Relaxed point defects in NdScTe3 (Cmcm)

Each is one defect in a periodic cell, named by the atoms that it adds and removes. Nearby atoms may have rearranged, and its site needn't be the most stable one. Unless it was free, the lattice is the bulk crystal's, which may come from another functional.

One interstitial H atom (HNd4Sc4Te12), relaxed in LDA with the lattice free:
21
Lattice="-2.0756 -6.723 0.089 6.227 6.8574 -10.3183 20.7641 13.7124 -20.6338" pbc="T T T"
Te 22.771 15.875 -25.373
Nd 18.755 10.403 -23.154
Te 20.792 12.748 -23.223
Te 16.647 8.933 -21.203
Te 18.73 11.826 -20.067
Nd 16.645 10.381 -18.104
Te 14.568 8.064 -18.048
Te 12.468 5.125 -16.055
Sc 14.583 6.962 -15.476
Sc 10.411 7.173 -15.246
Te 12.611 8.998 -15.029
H 10.401 8.161 -13.637
Nd 8.323 3.497 -12.952
Te 10.428 5.719 -12.885
Te 6.275 2.078 -10.874
Sc 10.427 6.891 -10.381
Sc 4.187 0.189 -10.229
Te 8.339 4.962 -9.774
Nd 6.266 3.524 -7.785
Te 4.191 1.206 -7.649
Te 2.138 -1.757 -5.723
